Relaxed crystal structures

RbLuZnSe3 (Cmcm), relaxed in r2SCAN+rVV10:
{"group": "Cmcm", "cell": {"a": 4.053, "b": 15.032, "c": 10.696}, "sites": [["Rb", "4c", 0, 0.2561, 0.25], ["Lu", "4a", 0, 0, 0], ["Zn", "4c", 0, 0.54, 0.25], ["Se", "4c", 0, 0.9402, 0.25], ["Se", "8f", 0, 0.3768, 0.5565]]}
